Relaxed surfaces of In3Si23 (Pm-3n)

Miller indices refer to the conventional cell with roughly a = 10.2 Å. A slab's termination, or an adsorbate's site, needn't be the most stable one. Unless it was free, the lattice is the bulk crystal's, which may come from another functional.

A (100) slab with In6Si6 beyond the crystal's formula (12 In and 52 Si atoms), relaxed in r2SCAN:
64
Lattice="10.1888 0 0 0 10.1888 0 0 0 26.9184" pbc="T T F"
In 1.646 0 7.447
In 8.543 0 7.447
Si 1.199 2.96 8.211
Si 8.989 2.96 8.211
Si 1.199 7.229 8.211
Si 8.989 7.229 8.211
In 5.094 1.777 8.337
In 5.094 8.412 8.337
Si 2.048 5.094 8.72
Si 8.141 5.094 8.72
Si 3.169 0 9.801
Si 7.02 0 9.801
Si 1.876 1.899 10.229
Si 8.313 1.899 10.229
Si 3.885 5.094 10.226
Si 6.303 5.094 10.226
Si 1.876 8.29 10.229
Si 8.313 8.29 10.229
In 0 5.094 10.571
Si 5.094 0 11.165
Si 0 1.202 11.48
Si 0 8.987 11.48
Si 3.217 3.272 11.563
Si 6.972 3.272 11.563
Si 3.217 6.916 11.563
Si 6.972 6.916 11.563
Si 5.094 2.074 12.283
Si 5.094 8.115 12.283
In 2.58 0 13.459
In 7.609 0 13.459
Si 0 2.552 13.459
Si 1.949 3.91 13.459
Si 8.24 3.91 13.459
Si 1.949 6.279 13.459
Si 8.24 6.279 13.459
Si 0 7.636 13.459
Si 5.094 2.074 14.636
Si 5.094 8.115 14.636
Si 0 1.202 15.438
Si 3.217 3.272 15.355
Si 6.972 3.272 15.355
Si 3.217 6.916 15.355
Si 6.972 6.916 15.355
Si 0 8.987 15.438
Si 5.094 0 15.753
In 0 5.094 16.347
Si 1.876 1.899 16.689
Si 8.313 1.899 16.689
Si 3.885 5.094 16.692
Si 6.303 5.094 16.692
Si 1.876 8.29 16.689
Si 8.313 8.29 16.689
Si 3.169 0 17.117
Si 7.02 0 17.117
Si 2.048 5.094 18.199
Si 8.141 5.094 18.199
In 5.094 1.777 18.581
In 5.094 8.412 18.581
Si 1.199 2.96 18.708
Si 8.989 2.96 18.708
Si 1.199 7.229 18.708
Si 8.989 7.229 18.708
In 1.646 0 19.472
In 8.543 0 19.472

A (100) slab with In2Si6 beyond the crystal's formula (8 In and 52 Si atoms), relaxed in r2SCAN:
60
Lattice="10.1888 0 0 0 10.1888 0 0 0 24.5288" pbc="T T F"
Si 2.643 5.094 6.97
Si 7.545 5.094 6.97
In 5.094 1.925 7.22
In 5.094 8.264 7.22
Si 1.123 3.418 7.515
Si 9.065 3.418 7.515
Si 1.123 6.771 7.515
Si 9.065 6.771 7.515
Si 3.232 0 8.336
Si 6.957 0 8.336
Si 1.898 1.823 9.03
Si 8.291 1.823 9.03
Si 3.896 5.094 9.032
Si 6.293 5.094 9.032
Si 1.898 8.366 9.03
Si 8.291 8.366 9.03
In 0 5.094 9.653
Si 5.094 0 9.886
Si 0 1.184 10.302
Si 0 9.004 10.302
Si 3.21 3.255 10.353
Si 6.979 3.255 10.353
Si 3.21 6.934 10.353
Si 6.979 6.934 10.353
Si 5.094 2.042 11.082
Si 5.094 8.147 11.082
In 2.69 0 12.264
In 7.498 0 12.264
Si 0 2.555 12.264
Si 1.957 3.912 12.264
Si 8.232 3.912 12.264
Si 1.957 6.276 12.264
Si 8.232 6.276 12.264
Si 0 7.633 12.264
Si 5.094 2.042 13.447
Si 5.094 8.147 13.447
Si 0 1.184 14.227
Si 3.21 3.255 14.176
Si 6.979 3.255 14.176
Si 3.21 6.934 14.176
Si 6.979 6.934 14.176
Si 0 9.004 14.227
Si 5.094 0 14.643
In 0 5.094 14.876
Si 1.898 1.823 15.499
Si 8.291 1.823 15.499
Si 3.896 5.094 15.497
Si 6.293 5.094 15.497
Si 1.898 8.366 15.499
Si 8.291 8.366 15.499
Si 3.232 0 16.192
Si 6.957 0 16.192
Si 1.123 3.418 17.013
Si 9.065 3.418 17.013
Si 1.123 6.771 17.013
Si 9.065 6.771 17.013
In 5.094 1.925 17.309
In 5.094 8.264 17.309
Si 2.643 5.094 17.559
Si 7.545 5.094 17.559

A (100) slab with In6Si12 beyond the crystal's formula (18 In and 104 Si atoms), relaxed in r2SCAN:
122
Lattice="10.1888 0 0 0 20.3775 0 0 0 29.6232" pbc="T T F"
In 5.094 0 7.602
Si 2.441 0 9.456
Si 7.747 0 9.456
Si 2.444 10.189 9.513
Si 7.745 10.189 9.513
In 0 3.226 9.73
In 0 17.152 9.73
In 0 7.098 9.831
In 0 13.28 9.831
Si 3.97 1.655 10.119
Si 6.219 1.655 10.119
Si 3.971 8.514 10.057
Si 6.218 8.514 10.057
Si 3.971 11.863 10.057
Si 6.218 11.863 10.057
Si 3.97 18.723 10.119
Si 6.219 18.723 10.119
Si 1.858 5.105 10.884
Si 8.331 5.105 10.884
Si 1.858 15.272 10.884
Si 8.331 15.272 10.884
Si 1.201 0 11.552
Si 8.988 0 11.552
Si 3.189 3.293 11.588
Si 6.999 3.293 11.588
Si 3.197 6.923 11.575
Si 6.992 6.923 11.575
Si 1.199 10.189 11.582
Si 8.99 10.189 11.582
Si 3.197 13.455 11.575
Si 6.992 13.455 11.575
Si 3.189 17.084 11.588
Si 6.999 17.084 11.588
In 5.094 10.189 12.199
In 5.094 0 12.33
Si 0 5.09 12.436
Si 0 15.288 12.436
Si 5.094 6.281 12.843
Si 5.094 14.097 12.843
Si 1.89 1.835 12.889
Si 8.299 1.835 12.889
Si 5.094 3.913 12.857
Si 1.884 8.347 12.904
Si 8.304 8.347 12.904
Si 1.884 12.03 12.904
Si 8.304 12.03 12.904
Si 5.094 16.464 12.857
Si 1.89 18.542 12.889
Si 8.299 18.542 12.889
Si 0 3.044 13.622
Si 0 7.135 13.639
Si 0 13.243 13.639
Si 0 17.333 13.622
Si 3.137 1.182 14.806
Si 7.051 1.182 14.806
Si 5.094 2.542 14.817
In 2.41 5.094 14.812
In 7.778 5.094 14.812
Si 5.094 7.647 14.806
Si 3.137 9.007 14.817
Si 7.051 9.007 14.817
Si 3.137 11.37 14.817
Si 7.051 11.37 14.817
Si 5.094 12.731 14.806
In 2.41 15.283 14.812
In 7.778 15.283 14.812
Si 5.094 17.836 14.817
Si 3.137 19.196 14.806
Si 7.051 19.196 14.806
Si 0 3.054 15.984
Si 0 7.144 16.001
Si 0 13.233 16.001
Si 0 17.324 15.984
Si 1.884 1.841 16.72
Si 8.304 1.841 16.72
Si 1.89 8.354 16.734
Si 8.299 8.354 16.734
Si 1.89 12.024 16.734
Si 8.299 12.024 16.734
Si 1.884 18.536 16.72
Si 8.304 18.536 16.72
Si 5.094 3.908 16.78
Si 5.094 6.275 16.766
Si 5.094 14.102 16.766
Si 5.094 16.47 16.78
Si 0 5.099 17.187
Si 0 15.279 17.187
In 5.094 10.189 17.293
In 5.094 0 17.424
Si 1.199 0 18.042
Si 8.99 0 18.042
Si 3.197 3.266 18.048
Si 6.992 3.266 18.048
Si 3.189 6.895 18.035
Si 6.999 6.895 18.035
Si 3.189 13.482 18.035
Si 6.999 13.482 18.035
Si 3.197 17.111 18.048
Si 6.992 17.111 18.048
Si 1.201 10.189 18.071
Si 8.988 10.189 18.071
Si 1.858 5.083 18.739
Si 8.331 5.083 18.739
Si 1.858 15.294 18.739
Si 8.331 15.294 18.739
Si 3.97 8.534 19.504
Si 6.219 8.534 19.504
Si 3.97 11.844 19.504
Si 6.219 11.844 19.504
Si 3.971 1.674 19.567
Si 6.218 1.674 19.567
Si 3.971 18.703 19.567
Si 6.218 18.703 19.567
In 0 3.091 19.792
In 0 17.286 19.792
In 0 6.963 19.893
In 0 13.414 19.893
Si 2.444 0 20.111
Si 7.745 0 20.111
Si 2.441 10.189 20.167
Si 7.747 10.189 20.167
In 5.094 10.189 22.021

A (100) slab with Si6 beyond the crystal's formula (6 In and 52 Si atoms), relaxed in r2SCAN:
58
Lattice="10.1888 0 0 0 10.1888 0 0 0 24.5288" pbc="T T F"
In 5.06 0 6.127
Si 0 2.544 7.078
Si 0 7.645 7.078
Si 1.745 3.971 7.524
Si 8.443 3.971 7.524
Si 1.745 6.218 7.524
Si 8.443 6.218 7.524
Si 5.094 1.834 8.36
Si 5.094 8.355 8.36
Si 0 1.196 9.055
Si 3.31 3.165 9.051
Si 6.879 3.165 9.051
Si 3.31 7.024 9.051
Si 6.879 7.024 9.051
Si 0 8.993 9.055
In 0 5.094 9.566
Si 5.094 0 9.869
Si 3.909 5.094 10.301
Si 6.28 5.094 10.301
Si 1.847 1.881 10.363
Si 8.342 1.881 10.363
Si 1.847 8.308 10.363
Si 8.342 8.308 10.363
Si 3.054 0 11.087
Si 7.135 0 11.086
In 5.094 2.325 12.264
Si 1.185 3.133 12.265
Si 9.004 3.133 12.264
Si 2.534 5.094 12.265
Si 7.655 5.094 12.264
Si 1.185 7.055 12.265
Si 9.004 7.055 12.264
In 5.094 7.864 12.264
Si 3.053 0 13.443
Si 7.135 0 13.442
Si 1.847 1.881 14.166
Si 8.342 1.881 14.166
Si 3.909 5.094 14.228
Si 6.28 5.094 14.227
Si 1.847 8.308 14.166
Si 8.342 8.308 14.166
Si 5.094 0 14.66
In 0 5.094 14.963
Si 0 1.196 15.474
Si 3.31 3.165 15.478
Si 6.879 3.165 15.477
Si 3.31 7.024 15.478
Si 6.879 7.024 15.477
Si 0 8.993 15.474
Si 5.095 1.834 16.169
Si 5.095 8.355 16.169
Si 1.745 3.971 17.005
Si 8.443 3.971 17.005
Si 1.745 6.218 17.005
Si 8.443 6.218 17.005
Si 0 2.544 17.45
Si 0 7.645 17.45
In 5.129 0 18.402

A (100) slab with In18Si10 beyond the crystal's formula (21 In and 33 Si atoms), relaxed in r2SCAN:
54
Lattice="10.1888 0 0 0 10.1888 0 0 0 24.5288" pbc="T T F"
In 5.094 0 6.063
In 0 1.423 7.226
In 0 8.766 7.226
In 0 5.094 7.401
In 2.733 2.383 7.697
In 7.456 2.383 7.697
In 2.733 7.805 7.697
In 7.456 7.805 7.697
Si 5.094 1.217 8.669
Si 5.094 8.972 8.669
Si 0 2.619 9.749
Si 1.993 3.923 9.747
Si 8.196 3.923 9.747
Si 1.993 6.266 9.747
Si 8.196 6.266 9.747
Si 0 7.57 9.749
In 2.392 0 9.759
In 7.797 0 9.759
Si 5.094 1.932 10.932
Si 5.094 8.257 10.932
Si 3.246 3.207 11.601
Si 6.943 3.207 11.601
Si 3.246 6.982 11.601
Si 6.943 6.982 11.601
Si 0 1.192 11.668
Si 0 8.996 11.668
Si 5.094 0 12.264
In 0 5.094 12.264
Si 1.887 1.849 12.928
Si 8.301 1.849 12.928
Si 3.902 5.094 12.861
Si 6.287 5.094 12.861
Si 1.887 8.34 12.928
Si 8.301 8.34 12.928
Si 3.162 0 13.596
Si 7.027 0 13.596
In 5.094 2.702 14.77
Si 1.172 3.102 14.782
Si 9.017 3.102 14.782
Si 2.475 5.094 14.78
Si 7.713 5.094 14.78
Si 1.172 7.087 14.782
Si 9.017 7.087 14.782
In 5.094 7.486 14.77
Si 3.878 0 15.86
Si 6.311 0 15.86
In 2.711 2.362 16.832
In 7.478 2.362 16.832
In 2.711 7.827 16.832
In 7.478 7.827 16.832
In 0 5.094 17.128
In 3.671 5.094 17.303
In 6.517 5.094 17.303
In 5.094 0 18.466

A (100) slab with InSi35 beyond the crystal's formula (16 In and 150 Si atoms), relaxed in r2SCAN:
166
Lattice="14.4091 0 0 0 14.4091 0 0 0 29.6232" pbc="T T F"
In 3.6 10.787 6.299
Si 1.6 5.554 6.812
Si 12.783 8.788 6.813
Si 3.002 1.523 7.281
Si 5.648 4.181 7.33
Si 8.755 10.194 7.289
Si 11.411 12.837 7.32
Si 5.24 1.943 7.368
Si 9.172 12.432 7.369
Si 12.701 10.983 7.649
Si 1.7 3.367 7.671
Si 3.794 5.474 7.65
Si 10.594 8.886 7.669
Si 12.185 2.259 8.369
Si 9.486 4.96 8.37
Si 4.915 9.418 8.445
Si 2.233 12.1 8.449
Si 11.79 0.052 8.98
Si 7.28 4.564 8.98
Si 0.837 6.33 8.99
Si 4.515 7.204 9.048
Si 13.557 8.021 8.99
Si 7.149 9.835 8.97
Si 2.65 14.334 8.972
Si 6.37 0.823 9.086
Si 14.37 2.635 9.057
Si 9.863 7.145 9.053
Si 0.02 11.698 9.051
Si 8.049 13.555 9.088
In 3.86 3.3 9.544
In 10.536 11.055 9.544
Si 10.83 3.604 9.75
Si 3.58 10.762 9.874
Si 0.871 0.806 10.277
Si 7.223 2.624 10.339
Si 6.348 6.341 10.273
Si 8.033 8.055 10.272
Si 7.198 11.757 10.347
Si 13.567 13.531 10.276
Si 4.574 14.38 10.346
Si 9.851 14.407 10.34
Si 0.027 4.578 10.374
Si 2.587 7.142 10.378
Si 11.804 7.211 10.373
Si 14.37 9.769 10.379
Si 9.421 2.196 11.099
Si 12.242 5.016 11.107
Si 2.143 9.325 11.137
Si 5.01 12.192 11.132
In 9.102 5.334 11.449
In 12.558 1.879 11.455
In 5.315 9.003 11.615
In 1.822 12.496 11.616
Si 4.17 1.344 12.223
Si 1.824 1.778 12.239
Si 5.851 3.025 12.217
Si 5.401 5.369 12.236
Si 9.002 9.005 12.236
Si 8.568 11.35 12.223
Si 12.593 12.581 12.239
Si 10.249 13.031 12.216
Si 1.378 4.118 12.255
Si 3.057 5.796 12.257
Si 11.343 8.561 12.252
Si 13.022 10.238 12.26
Si 9.412 2.193 13.475
Si 12.209 4.988 13.484
Si 2.192 9.368 13.504
Si 5.008 12.182 13.497
Si 7.193 2.624 14.14
Si 0.015 4.529 14.144
Si 2.645 7.15 14.15
Si 11.759 7.204 14.142
Si 7.228 11.747 14.149
Si 9.854 14.382 14.143
Si 0.842 0.83 14.202
Si 6.366 6.332 14.197
Si 8.054 8.023 14.197
Si 14.383 9.831 14.152
Si 13.557 13.547 14.202
Si 4.561 14.404 14.152
In 3.602 3.321 14.812
Si 10.807 3.589 14.812
Si 3.602 10.776 14.812
In 10.807 11.029 14.812
Si 6.363 0.83 15.421
Si 0.839 6.332 15.426
Si 13.56 8.023 15.426
Si 8.057 13.547 15.421
Si 0.011 2.624 15.483
Si 7.19 4.529 15.479
Si 4.56 7.15 15.473
Si 9.854 7.204 15.481
Si 7.231 9.831 15.471
Si 14.386 11.747 15.474
Si 2.644 14.404 15.471
Si 11.759 14.382 15.48
Si 12.202 2.193 16.149
Si 9.405 4.988 16.139
Si 5.013 9.368 16.119
Si 2.197 12.182 16.126
Si 3.035 1.344 17.401
Si 5.381 1.778 17.384
Si 1.354 3.025 17.406
Si 5.826 4.118 17.369
Si 1.804 5.369 17.387
Si 4.148 5.796 17.366
Si 10.271 8.561 17.371
Si 12.612 9.005 17.388
Si 8.591 10.238 17.364
Si 13.045 11.35 17.4
Si 9.021 12.581 17.384
Si 11.364 13.031 17.407
In 1.889 9.003 18.008
In 5.382 12.496 18.007
In 9.055 1.879 18.168
In 12.512 5.334 18.175
Si 12.193 2.196 18.524
Si 9.372 5.016 18.516
Si 5.061 9.325 18.486
Si 2.194 12.192 18.491
Si 7.177 4.578 19.249
Si 4.618 7.142 19.245
Si 9.809 7.211 19.25
Si 7.244 9.769 19.244
Si 6.334 0.806 19.346
Si 14.39 2.624 19.284
Si 0.007 11.757 19.276
Si 8.047 13.531 19.347
Si 2.631 14.38 19.277
Si 11.763 14.407 19.284
Si 0.857 6.341 19.35
Si 13.58 8.055 19.351
Si 3.625 10.762 19.749
Si 10.784 3.604 19.873
In 3.345 3.3 20.079
In 11.078 11.055 20.08
Si 0.834 0.823 20.537
Si 13.564 13.555 20.535
Si 9.823 0.052 20.643
Si 7.244 2.635 20.567
Si 14.334 4.564 20.643
Si 6.368 6.33 20.633
Si 11.751 7.145 20.57
Si 2.689 7.204 20.575
Si 8.056 8.021 20.633
Si 7.185 11.698 20.572
Si 0.056 9.835 20.653
Si 4.555 14.334 20.651
Si 2.289 9.418 21.178
Si 4.971 12.1 21.174
Si 9.429 2.259 21.254
Si 12.128 4.96 21.254
Si 5.505 3.367 21.952
Si 3.411 5.474 21.973
Si 11.019 8.886 21.954
Si 8.912 10.983 21.974
Si 4.202 1.523 22.342
Si 1.964 1.943 22.255
Si 1.557 4.181 22.293
Si 12.859 10.194 22.334
Si 12.442 12.432 22.254
Si 10.203 12.837 22.303
Si 5.605 5.554 22.812
Si 8.831 8.788 22.81
In 3.605 10.787 23.325

A (111) slab (12 In and 92 Si atoms), relaxed in RPBE:
104
Lattice="14.5476 0 0 7.2738 12.5986 0 0 0 26.8458" pbc="T T F"
In 10.323 2.335 6.928
In 4.134 2.492 6.928
In 7.364 7.773 6.928
Si 0 0 7.751
Si 2.262 0.474 7.903
Si 13.006 1.722 7.903
Si 6.553 10.403 7.903
Si 14.351 5.425 8.269
Si 17.221 9.716 8.269
Si 12.07 10.056 8.269
Si 9.117 0.853 9.181
Si 14.372 3.219 9.182
Si 3.454 4.277 9.181
Si 16.407 5.925 9.23
Si 9.251 7.469 9.181
Si 11.475 8.026 9.23
Si 19.121 10.837 9.182
Si 10.149 11.141 9.182
Si 15.76 11.246 9.23
Si 11.508 0.606 9.399
Si 2.045 2.329 9.399
Si 8.269 9.663 9.399
Si 7.274 4.2 9.715
Si 13.209 6.603 10.017
Si 16.773 8.138 10.017
Si 13.662 10.457 10.017
Si 8.054 2.21 10.832
Si 5.161 4.519 10.832
Si 8.607 5.87 10.832
Si 14.548 8.399 10.792
Si 13.674 3.091 11.499
Si 19.581 10.297 11.499
Si 10.387 11.809 11.499
Si 11.866 1.535 11.561
Si 2.67 1.555 11.561
Si 7.285 9.509 11.561
Si 12.73 5.243 11.953
In 16.582 5.155 12.049
In 10.721 8.259 12.049
Si 18.19 8.403 11.953
Si 12.723 11.552 11.953
In 16.34 11.783 12.049
Si 6.411 1.146 12.293
Si 9.907 2.63 12.308
Si 4.598 2.704 12.308
Si 10.35 4.979 12.293
Si 5.061 6.474 12.293
Si 7.316 7.265 12.308
Si 15.37 2.111 12.95
Si 8.691 10.83 12.95
Si 19.582 12.256 12.95
Si 14.548 8.399 13.144
Si 0 0 13.702
Si 13.725 6.288 13.896
Si 16.787 8.742 13.896
Si 13.131 10.167 13.896
Si 7.232 1.134 14.537
Si 9.949 5.695 14.537
Si 4.64 5.769 14.537
Si 9.486 1.925 14.552
Si 4.198 3.421 14.552
Si 8.137 7.253 14.552
In 3.827 0.14 14.796
In 12.513 3.244 14.796
In 5.482 9.215 14.796
Si 16.365 3.156 14.893
Si 9.098 9.446 14.893
Si 18.179 12.595 14.893
Si 15.421 5.308 15.347
Si 11.877 6.844 15.285
Si 17.229 6.864 15.285
Si 11.434 9.188 15.347
Si 16.788 10.701 15.347
Si 14.536 11.489 15.285
Si 5.941 2.529 16.013
Si 9.387 3.881 16.013
Si 6.494 6.189 16.013
Si 0 0 16.053
Si 12.323 0.262 16.829
Si 1.339 1.796 16.829
Si 8.16 10.541 16.829
Si 7.274 4.2 17.13
Si 12.503 6.07 17.447
Si 17.587 7.793 17.447
Si 13.553 11.335 17.447
Si 3.072 0.373 17.616
Si 12.688 2.474 17.616
Si 6.061 9.751 17.616
Si 5.297 0.93 17.664
Si 11.094 4.122 17.664
Si 14.723 5.18 17.664
Si 5.431 7.546 17.664
Si 11.672 9.857 17.664
Si 17.248 10.16 17.664
Si 14.744 2.974 18.577
Si 9.751 10.942 18.577
Si 19.148 11.282 18.577
Si 16.089 6.677 18.942
Si 12.286 7.925 18.942
Si 15.268 10.595 18.942
Si 14.548 8.399 19.095
In 7.183 0.627 19.918
In 10.413 5.908 19.918
In 4.225 6.065 19.918

A (111) slab with H added as an adsorbate (1 H, 12 In and 92 Si atoms), relaxed in RPBE with the first 78 atoms held:
105
Lattice="14.5476 0 0 7.2738 12.5986 0 0 0 26.8458" pbc="T T F"
In 10.323 2.335 5.678
In 4.134 2.492 5.678
In 7.364 7.773 5.678
Si 0 0 6.501
Si 2.262 0.474 6.653
Si 13.006 1.722 6.653
Si 6.553 10.403 6.653
Si 14.351 5.425 7.019
Si 17.221 9.716 7.019
Si 12.07 10.056 7.019
Si 9.117 0.853 7.931
Si 14.372 3.219 7.932
Si 3.454 4.277 7.931
Si 9.251 7.469 7.931
Si 19.121 10.837 7.932
Si 10.149 11.141 7.932
Si 16.407 5.925 7.98
Si 11.475 8.026 7.98
Si 15.76 11.246 7.98
Si 11.508 0.606 8.149
Si 2.045 2.329 8.149
Si 8.269 9.663 8.149
Si 7.274 4.2 8.465
Si 13.209 6.603 8.767
Si 16.773 8.138 8.767
Si 13.662 10.457 8.767
Si 14.548 8.399 9.542
Si 8.054 2.21 9.582
Si 5.161 4.519 9.582
Si 8.607 5.87 9.582
Si 13.674 3.091 10.249
Si 19.581 10.297 10.249
Si 10.387 11.809 10.249
Si 11.866 1.535 10.311
Si 2.67 1.555 10.311
Si 7.285 9.509 10.311
Si 12.73 5.243 10.703
Si 18.19 8.403 10.703
Si 12.723 11.552 10.703
In 16.582 5.155 10.799
In 10.721 8.259 10.799
In 16.34 11.783 10.799
Si 6.411 1.146 11.043
Si 10.35 4.979 11.043
Si 5.061 6.474 11.043
Si 9.907 2.63 11.058
Si 4.598 2.704 11.058
Si 7.316 7.265 11.058
Si 15.37 2.111 11.7
Si 8.691 10.83 11.7
Si 19.582 12.256 11.7
Si 14.548 8.399 11.894
Si 0 0 12.452
Si 13.725 6.288 12.646
Si 16.787 8.742 12.646
Si 13.131 10.167 12.646
Si 7.232 1.134 13.287
Si 9.486 1.925 13.302
Si 4.198 3.421 13.302
Si 9.949 5.695 13.287
Si 4.64 5.769 13.287
Si 8.137 7.253 13.302
In 3.827 0.14 13.546
In 12.513 3.244 13.546
In 5.482 9.215 13.546
Si 16.365 3.156 13.643
Si 9.098 9.446 13.643
Si 18.179 12.595 13.643
Si 11.877 6.844 14.035
Si 17.229 6.864 14.035
Si 14.536 11.489 14.035
Si 15.421 5.308 14.097
Si 11.434 9.188 14.097
Si 16.788 10.701 14.097
Si 0 0 14.803
Si 5.941 2.529 14.763
Si 9.387 3.881 14.763
Si 6.494 6.189 14.763
Si 12.32 0.26 15.578
Si 1.338 1.8 15.578
Si 8.162 10.539 15.578
Si 7.274 4.2 15.676
Si 12.472 6.072 16.204
Si 17.595 7.771 16.202
Si 13.567 11.356 16.202
Si 3.097 0.403 16.354
Si 12.649 2.481 16.354
Si 14.701 5.186 16.404
Si 6.073 9.715 16.354
Si 11.684 9.871 16.405
Si 17.25 10.144 16.406
Si 5.329 0.962 16.473
Si 11.048 4.132 16.479
Si 5.439 7.503 16.472
H 7.274 4.2 17.181
Si 14.713 2.979 17.3
Si 9.767 10.966 17.301
Si 19.159 11.255 17.301
Si 16.071 6.67 17.688
Si 12.284 7.944 17.689
Si 15.28 10.586 17.69
Si 14.544 8.4 17.84
In 7.131 0.508 18.823
In 10.541 5.923 18.811
In 4.143 6.167 18.819

A (111) slab with H added as an adsorbate (1 H, 12 In and 92 Si atoms), relaxed in RPBE with the first 78 atoms held:
105
Lattice="14.5476 0 0 7.2738 12.5986 0 0 0 26.8458" pbc="T T F"
In 10.323 2.335 5.678
In 4.134 2.492 5.678
In 7.364 7.773 5.678
Si 0 0 6.501
Si 2.262 0.474 6.653
Si 13.006 1.722 6.653
Si 6.553 10.403 6.653
Si 14.351 5.425 7.019
Si 17.221 9.716 7.019
Si 12.07 10.056 7.019
Si 9.117 0.853 7.931
Si 14.372 3.219 7.932
Si 3.454 4.277 7.931
Si 9.251 7.469 7.931
Si 19.121 10.837 7.932
Si 10.149 11.141 7.932
Si 16.407 5.925 7.98
Si 11.475 8.026 7.98
Si 15.76 11.246 7.98
Si 11.508 0.606 8.149
Si 2.045 2.329 8.149
Si 8.269 9.663 8.149
Si 7.274 4.2 8.465
Si 13.209 6.603 8.767
Si 16.773 8.138 8.767
Si 13.662 10.457 8.767
Si 14.548 8.399 9.542
Si 8.054 2.21 9.582
Si 5.161 4.519 9.582
Si 8.607 5.87 9.582
Si 13.674 3.091 10.249
Si 19.581 10.297 10.249
Si 10.387 11.809 10.249
Si 11.866 1.535 10.311
Si 2.67 1.555 10.311
Si 7.285 9.509 10.311
Si 12.73 5.243 10.703
Si 18.19 8.403 10.703
Si 12.723 11.552 10.703
In 16.582 5.155 10.799
In 10.721 8.259 10.799
In 16.34 11.783 10.799
Si 6.411 1.146 11.043
Si 10.35 4.979 11.043
Si 5.061 6.474 11.043
Si 9.907 2.63 11.058
Si 4.598 2.704 11.058
Si 7.316 7.265 11.058
Si 15.37 2.111 11.7
Si 8.691 10.83 11.7
Si 19.582 12.256 11.7
Si 14.548 8.399 11.894
Si 0 0 12.452
Si 13.725 6.288 12.646
Si 16.787 8.742 12.646
Si 13.131 10.167 12.646
Si 7.232 1.134 13.287
Si 9.486 1.925 13.302
Si 4.198 3.421 13.302
Si 9.949 5.695 13.287
Si 4.64 5.769 13.287
Si 8.137 7.253 13.302
In 3.827 0.14 13.546
In 12.513 3.244 13.546
In 5.482 9.215 13.546
Si 16.365 3.156 13.643
Si 9.098 9.446 13.643
Si 18.179 12.595 13.643
Si 11.877 6.844 14.035
Si 17.229 6.864 14.035
Si 14.536 11.489 14.035
Si 15.421 5.308 14.097
Si 11.434 9.188 14.097
Si 16.788 10.701 14.097
Si 0 0 14.803
Si 5.941 2.529 14.763
Si 9.387 3.881 14.763
Si 6.494 6.189 14.763
Si 12.321 0.254 15.574
Si 1.343 1.796 15.569
Si 8.159 10.542 15.575
Si 7.268 4.199 15.781
Si 17.613 7.81 16.182
Si 13.561 11.389 16.2
Si 12.599 2.489 16.308
Si 12.328 6.044 16.271
Si 3.097 0.41 16.358
Si 14.608 5.246 16.367
Si 6.068 9.736 16.37
Si 11.676 9.922 16.381
Si 17.273 10.176 16.415
Si 5.32 0.979 16.49
Si 5.443 7.522 16.456
Si 10.935 4.096 16.595
Si 14.652 3.021 17.196
Si 9.756 10.981 17.31
Si 19.171 11.281 17.33
Si 16.014 6.742 17.603
Si 12.302 7.997 17.635
Si 15.296 10.671 17.682
In 8.68 3.109 17.946
Si 14.584 8.501 17.92
In 4.109 6.163 18.724
In 6.984 0.515 18.899
H 11.529 7.878 18.921

A (111) slab with OH added as an adsorbate (1 H, 12 In, 1 O and 92 Si atoms), relaxed in RPBE with the first 78 atoms held:
106
Lattice="14.5476 0 0 7.2738 12.5986 0 0 0 26.8458" pbc="T T F"
In 10.323 2.335 5.678
In 4.134 2.492 5.678
In 7.364 7.773 5.678
Si 0 0 6.501
Si 2.262 0.474 6.653
Si 13.006 1.722 6.653
Si 6.553 10.403 6.653
Si 14.351 5.425 7.019
Si 17.221 9.716 7.019
Si 12.07 10.056 7.019
Si 9.117 0.853 7.931
Si 14.372 3.219 7.932
Si 3.454 4.277 7.931
Si 9.251 7.469 7.931
Si 19.121 10.837 7.932
Si 10.149 11.141 7.932
Si 16.407 5.925 7.98
Si 11.475 8.026 7.98
Si 15.76 11.246 7.98
Si 11.508 0.606 8.149
Si 2.045 2.329 8.149
Si 8.269 9.663 8.149
Si 7.274 4.2 8.465
Si 13.209 6.603 8.767
Si 16.773 8.138 8.767
Si 13.662 10.457 8.767
Si 14.548 8.399 9.542
Si 8.054 2.21 9.582
Si 5.161 4.519 9.582
Si 8.607 5.87 9.582
Si 13.674 3.091 10.249
Si 19.581 10.297 10.249
Si 10.387 11.809 10.249
Si 11.866 1.535 10.311
Si 2.67 1.555 10.311
Si 7.285 9.509 10.311
Si 12.73 5.243 10.703
Si 18.19 8.403 10.703
Si 12.723 11.552 10.703
In 16.582 5.155 10.799
In 10.721 8.259 10.799
In 16.34 11.783 10.799
Si 6.411 1.146 11.043
Si 10.35 4.979 11.043
Si 5.061 6.474 11.043
Si 9.907 2.63 11.058
Si 4.598 2.704 11.058
Si 7.316 7.265 11.058
Si 15.37 2.111 11.7
Si 8.691 10.83 11.7
Si 19.582 12.256 11.7
Si 14.548 8.399 11.894
Si 0 0 12.452
Si 13.725 6.288 12.646
Si 16.787 8.742 12.646
Si 13.131 10.167 12.646
Si 7.232 1.134 13.287
Si 9.486 1.925 13.302
Si 4.198 3.421 13.302
Si 9.949 5.695 13.287
Si 4.64 5.769 13.287
Si 8.137 7.253 13.302
In 3.827 0.14 13.546
In 12.513 3.244 13.546
In 5.482 9.215 13.546
Si 16.365 3.156 13.643
Si 9.098 9.446 13.643
Si 18.179 12.595 13.643
Si 11.877 6.844 14.035
Si 17.229 6.864 14.035
Si 14.536 11.489 14.035
Si 15.421 5.308 14.097
Si 11.434 9.188 14.097
Si 16.788 10.701 14.097
Si 0 0 14.803
Si 5.941 2.529 14.763
Si 9.387 3.881 14.763
Si 6.494 6.189 14.763
Si 12.32 0.256 15.579
Si 1.34 1.801 15.58
Si 8.167 10.543 15.579
Si 7.266 4.199 15.698
Si 12.48 6.072 16.203
Si 17.595 7.77 16.203
Si 13.568 11.372 16.206
Si 3.119 0.425 16.352
Si 12.652 2.477 16.352
Si 14.709 5.186 16.409
Si 6.079 9.722 16.357
Si 11.697 9.87 16.406
Si 17.261 10.143 16.405
Si 5.355 0.988 16.522
Si 11.057 4.131 16.47
Si 5.44 7.516 16.465
Si 14.711 2.978 17.302
Si 9.787 10.986 17.282
Si 19.164 11.255 17.311
O 7.201 4.214 17.389
H 6.815 3.39 17.743
Si 16.088 6.659 17.701
Si 12.28 7.936 17.696
Si 15.278 10.559 17.673
Si 14.544 8.374 17.828
In 10.553 5.86 18.835
In 7.183 0.415 18.887
In 4.202 6.254 18.851
